Relaxed crystal structures

Sr3O2 (I4/mmm), relaxed in r2SCAN:
{"group": "I4/mmm", "cell": {"a": 3.76, "c": 15.748}, "sites": [["Sr", "2a", 0, 0, 0], ["Sr", "4e", 0, 0, 0.3289], ["O", "4e", 0, 0, 0.1694]]}

Sr3O2 (P-3m1), relaxed in r2SCAN:
{"group": "P-3m1", "cell": {"a": 3.748, "c": 9.463}, "sites": [["Sr", "1a", 0, 0, 0], ["O", "2d", "1/3", "2/3", 0.1563], ["Sr", "2d", "2/3", "1/3", 0.3095]]}

Sr3O2 (Fddd), relaxed in r2SCAN:
{"group": "Fddd", "origin": 1, "cell": {"a": 10.715, "b": 7.566, "c": 22.662}, "sites": [["O", "16g", 0, 0, 0.0814], ["O", "16g", 0, 0, 0.2479], ["Sr", "16f", 0, 0.2388, 0], ["Sr", "32h", 0.2394, 0.0052, 0.0795]]}

Sr3O2 (P4/mmm), relaxed in r2SCAN:
{"group": "P4/mmm", "cell": {"a": 5.128, "c": 73.206}, "sites": [["Sr", "1a", 0, 0, 0], ["Sr", "1c", 0.5, 0.5, 0], ["O", "2f", 0, 0.5, 0], ["O", "2g", 0, 0, 0.0354], ["O", "2h", 0.5, 0.5, 0.0353], ["Sr", "4i", 0, 0.5, 0.0354], ["Sr", "2g", 0, 0, 0.0707], ["Sr", "2h", 0.5, 0.5, 0.0707], ["O", "4i", 0, 0.5, 0.0707], ["O", "2g", 0, 0, 0.1062], ["O", "2h", 0.5, 0.5, 0.1059], ["Sr", "4i", 0, 0.5, 0.1061], ["Sr", "2g", 0, 0, 0.1415], ["Sr", "2h", 0.5, 0.5, 0.1414], ["O", "4i", 0, 0.5, 0.1415], ["O", "2g", 0, 0, 0.1774], ["O", "2h", 0.5, 0.5, 0.1761], ["Sr", "4i", 0, 0.5, 0.1768], ["Sr", "2g", 0, 0, 0.2123], ["Sr", "2h", 0.5, 0.5, 0.2118], ["O", "4i", 0, 0.5, 0.2125], ["O", "2g", 0, 0, 0.2517], ["O", "2h", 0.5, 0.5, 0.2443], ["Sr", "4i", 0, 0.5, 0.248], ["Sr", "2g", 0, 0, 0.2862], ["Sr", "2h", 0.5, 0.5, 0.3153], ["Sr", "2g", 0, 0, 0.3464], ["Sr", "2h", 0.5, 0.5, 0.3776], ["Sr", "2g", 0, 0, 0.408], ["Sr", "2h", 0.5, 0.5, 0.4385], ["Sr", "2g", 0, 0, 0.4695], ["Sr", "1d", 0.5, 0.5, 0.5]]}

Sr3O2 (P4/nmm), relaxed in r2SCAN:
{"group": "P4/nmm", "origin": 2, "cell": {"a": 3.694, "c": 137.266}, "sites": [["Sr", "2c", 0.25, 0.25, 0.0093], ["O", "2c", 0.75, 0.75, 0.0093], ["O", "2c", 0.25, 0.25, 0.028], ["Sr", "2c", 0.75, 0.75, 0.028], ["Sr", "2c", 0.25, 0.25, 0.0467], ["O", "2c", 0.75, 0.75, 0.0467], ["O", "2c", 0.25, 0.25, 0.0654], ["Sr", "2c", 0.75, 0.75, 0.0654], ["Sr", "2c", 0.25, 0.25, 0.084], ["O", "2c", 0.75, 0.75, 0.084], ["O", "2c", 0.25, 0.25, 0.1027], ["Sr", "2c", 0.75, 0.75, 0.1027], ["Sr", "2c", 0.25, 0.25, 0.1214], ["O", "2c", 0.75, 0.75, 0.1214], ["O", "2c", 0.25, 0.25, 0.14], ["Sr", "2c", 0.75, 0.75, 0.14], ["Sr", "2c", 0.25, 0.25, 0.1587], ["O", "2c", 0.75, 0.75, 0.1587], ["O", "2c", 0.25, 0.25, 0.1774], ["Sr", "2c", 0.75, 0.75, 0.1774], ["Sr", "2c", 0.25, 0.25, 0.1961], ["O", "2c", 0.75, 0.75, 0.1961], ["O", "2c", 0.25, 0.25, 0.2147], ["Sr", "2c", 0.75, 0.75, 0.2147], ["Sr", "2c", 0.25, 0.25, 0.2334], ["O", "2c", 0.75, 0.75, 0.2334], ["O", "2c", 0.25, 0.25, 0.2521], ["Sr", "2c", 0.75, 0.75, 0.2521], ["Sr", "2c", 0.25, 0.25, 0.2708], ["O", "2c", 0.75, 0.75, 0.2707], ["O", "2c", 0.25, 0.25, 0.2895], ["Sr", "2c", 0.75, 0.75, 0.2892], ["Sr", "2c", 0.25, 0.25, 0.3104], ["Sr", "2c", 0.75, 0.75, 0.3356], ["Sr", "2c", 0.25, 0.25, 0.3607], ["Sr", "2c", 0.75, 0.75, 0.3859], ["Sr", "2c", 0.25, 0.25, 0.4111], ["Sr", "2c", 0.75, 0.75, 0.4363], ["Sr", "2c", 0.25, 0.25, 0.4615], ["Sr", "2c", 0.75, 0.75, 0.4871]]}

Sr3O2 (P-1), relaxed in r2SCAN:
{"group": "P-1", "cell": {"a": 7.349, "b": 7.353, "c": 41.808, "alpha": 90.01, "beta": 91.42, "gamma": 119.96}, "sites": [["Sr", "1a", 0, 0, 0], ["Sr", "1c", 0, 0.5, 0], ["Sr", "1d", 0.5, 0, 0], ["Sr", "1e", 0.5, 0.5, 0], ["Sr", "2i", 0.0052, 0.337, 0.5427], ["Sr", "2i", 0.0164, 0.0094, 0.6277], ["Sr", "2i", 0.0394, 0.0198, 0.2128], ["Sr", "2i", 0.0398, 0.52, 0.2125], ["Sr", "2i", 0.1128, 0.3084, 0.7153], ["Sr", "2i", 0.1128, 0.8045, 0.7154], ["Sr", "2i", 0.1532, 0.3265, 0.9291], ["Sr", "2i", 0.1532, 0.8266, 0.9291], ["Sr", "2i", 0.1936, 0.3468, 0.1418], ["Sr", "2i", 0.1935, 0.8469, 0.1418], ["Sr", "2i", 0.3064, 0.1532, 0.8583], ["Sr", "2i", 0.3064, 0.6531, 0.8584], ["Sr", "2i", 0.3181, 0.6576, 0.3729], ["Sr", "2i", 0.3277, 0.3296, 0.4574], ["Sr", "2i", 0.3381, 0.0038, 0.5424], ["Sr", "2i", 0.3467, 0.1734, 0.0709], ["Sr", "2i", 0.3468, 0.6734, 0.0709], ["Sr", "2i", 0.351, 0.6767, 0.6273], ["Sr", "2i", 0.3811, 0.1902, 0.2839], ["Sr", "2i", 0.3929, 0.6969, 0.2825], ["Sr", "2i", 0.459, 0.4802, 0.7875], ["Sr", "2i", 0.459, 0.9785, 0.7876], ["O", "2i", 0.0202, 0.0102, 0.1064], ["O", "2i", 0.0201, 0.5101, 0.1065], ["O", "2i", 0.133, 0.3163, 0.8226], ["O", "2i", 0.133, 0.8165, 0.8226], ["O", "2i", 0.1734, 0.3367, 0.0355], ["O", "2i", 0.1734, 0.8367, 0.0355], ["O", "2i", 0.214, 0.3586, 0.2486], ["O", "2i", 0.2143, 0.8562, 0.2486], ["O", "2i", 0.2861, 0.6431, 0.7514], ["O", "2i", 0.2867, 0.1433, 0.7515], ["O", "2i", 0.3266, 0.1633, 0.9645], ["O", "2i", 0.3266, 0.6633, 0.9645], ["O", "2i", 0.3668, 0.1835, 0.1775], ["O", "2i", 0.3671, 0.6836, 0.1774], ["O", "2i", 0.4798, 0.4899, 0.8936], ["O", "2i", 0.4798, 0.9897, 0.8936]]}

Sr3O2 (Pmmn), relaxed in r2SCAN:
{"group": "Pmmn", "origin": 2, "cell": {"a": 3.754, "b": 5.133, "c": 99.378}, "sites": [["Sr", "2a", 0.25, 0.25, 0.0091], ["O", "2b", 0.25, 0.75, 0.0091], ["Sr", "2a", 0.75, 0.75, 0.0273], ["O", "2b", 0.75, 0.25, 0.0273], ["Sr", "2a", 0.25, 0.25, 0.0455], ["O", "2b", 0.25, 0.75, 0.0455], ["Sr", "2a", 0.75, 0.75, 0.0637], ["O", "2b", 0.75, 0.25, 0.0637], ["Sr", "2a", 0.25, 0.25, 0.0819], ["O", "2b", 0.25, 0.75, 0.082], ["Sr", "2a", 0.75, 0.75, 0.1001], ["O", "2b", 0.75, 0.25, 0.1002], ["Sr", "2a", 0.25, 0.25, 0.1183], ["O", "2b", 0.25, 0.75, 0.1184], ["Sr", "2a", 0.75, 0.75, 0.1365], ["O", "2b", 0.75, 0.25, 0.1366], ["Sr", "2a", 0.25, 0.25, 0.1547], ["O", "2b", 0.25, 0.75, 0.1548], ["Sr", "2a", 0.75, 0.75, 0.1729], ["O", "2b", 0.75, 0.25, 0.173], ["Sr", "2a", 0.25, 0.25, 0.1912], ["O", "2b", 0.25, 0.75, 0.1913], ["Sr", "2a", 0.75, 0.75, 0.2093], ["O", "2b", 0.75, 0.25, 0.2095], ["Sr", "2a", 0.25, 0.25, 0.2276], ["O", "2b", 0.25, 0.75, 0.2277], ["Sr", "2a", 0.75, 0.75, 0.2456], ["O", "2b", 0.75, 0.25, 0.246], ["Sr", "2a", 0.25, 0.25, 0.2642], ["O", "2b", 0.25, 0.75, 0.2642], ["Sr", "2a", 0.75, 0.75, 0.2817], ["O", "2b", 0.75, 0.25, 0.2824], ["Sr", "2a", 0.25, 0.25, 0.3018], ["Sr", "2a", 0.75, 0.75, 0.3286], ["Sr", "2a", 0.25, 0.25, 0.3552], ["Sr", "2a", 0.75, 0.75, 0.3815], ["Sr", "2a", 0.25, 0.25, 0.4076], ["Sr", "2a", 0.75, 0.75, 0.4338], ["Sr", "2a", 0.25, 0.25, 0.4602], ["Sr", "2a", 0.75, 0.75, 0.4867]]}

Sr3O2 (Cmcm), relaxed in r2SCAN:
{"group": "Cmcm", "cell": {"a": 5.126, "b": 157.056, "c": 5.123}, "sites": [["Sr", "4c", 0, 0.0082, 0.25], ["Sr", "4c", 0.5, 0.0082, 0.75], ["O", "4c", 0, 0.0082, 0.75], ["O", "4c", 0.5, 0.0082, 0.25], ["O", "4c", 0, 0.0247, 0.25], ["O", "4c", 0.5, 0.0247, 0.75], ["Sr", "4c", 0, 0.0247, 0.75], ["Sr", "4c", 0.5, 0.0247, 0.25], ["Sr", "4c", 0, 0.0412, 0.25], ["Sr", "4c", 0.5, 0.0412, 0.75], ["O", "4c", 0, 0.0412, 0.75], ["O", "4c", 0.5, 0.0412, 0.25], ["O", "4c", 0, 0.0578, 0.25], ["O", "4c", 0.5, 0.0576, 0.75], ["Sr", "4c", 0, 0.0577, 0.75], ["Sr", "4c", 0.5, 0.0577, 0.25], ["Sr", "4c", 0, 0.0742, 0.25], ["Sr", "4c", 0.5, 0.0742, 0.75], ["O", "4c", 0, 0.0742, 0.75], ["O", "4c", 0.5, 0.0742, 0.25], ["O", "4c", 0, 0.091, 0.25], ["O", "4c", 0.5, 0.0903, 0.75], ["Sr", "4c", 0, 0.0907, 0.75], ["Sr", "4c", 0.5, 0.0907, 0.25], ["Sr", "4c", 0, 0.1072, 0.25], ["Sr", "4c", 0.5, 0.107, 0.75], ["O", "4c", 0, 0.1073, 0.75], ["O", "4c", 0.5, 0.1073, 0.25], ["O", "4c", 0, 0.1256, 0.25], ["O", "4c", 0.5, 0.1222, 0.75], ["Sr", "4c", 0, 0.1239, 0.75], ["Sr", "4c", 0.5, 0.1239, 0.25], ["Sr", "4c", 0, 0.1417, 0.25], ["Sr", "4c", 0.5, 0.1554, 0.75], ["Sr", "4c", 0, 0.1702, 0.25], ["Sr", "4c", 0.5, 0.1847, 0.75], ["Sr", "4c", 0, 0.1992, 0.25], ["Sr", "4c", 0.5, 0.2137, 0.75], ["Sr", "4c", 0, 0.2282, 0.25], ["Sr", "4c", 0.5, 0.2427, 0.75]]}

Sr3O2 (P21/c), relaxed in r2SCAN:
{"group": "P2_1/c", "cell": {"a": 54.746, "b": 5.124, "c": 7.33, "beta": 95.45}, "sites": [["Sr", "4e", 0.0167, 0.25, 0.1369], ["Sr", "4e", 0.0502, 0.75, 0.4106], ["Sr", "4e", 0.0837, 0.25, 0.1843], ["Sr", "4e", 0.1171, 0.75, 0.458], ["Sr", "4e", 0.1507, 0.25, 0.2318], ["Sr", "4e", 0.1838, 0.7499, 0.5053], ["Sr", "4e", 0.218, 0.25, 0.7796], ["Sr", "4e", 0.2501, 0.7487, 1.0523], ["Sr", "4e", 0.287, 0.2509, 0.3282], ["Sr", "4e", 0.3488, 0.5505, 1.1191], ["Sr", "4e", 0.4091, 0.0101, 0.2132], ["Sr", "4e", 0.4697, 0.5022, 0.2024], ["O", "4e", 0.0167, 0.75, 0.1369], ["O", "4e", 0.0503, 0.25, 0.4107], ["O", "4e", 0.0837, 0.75, 0.1844], ["O", "4e", 0.1174, 0.25, 0.4582], ["O", "4e", 0.1507, 0.75, 0.2318], ["O", "4e", 0.1846, 0.2497, 0.5059], ["O", "4e", 0.2174, 0.75, 0.7791], ["O", "4e", 0.2522, 0.2474, 1.0539]]}
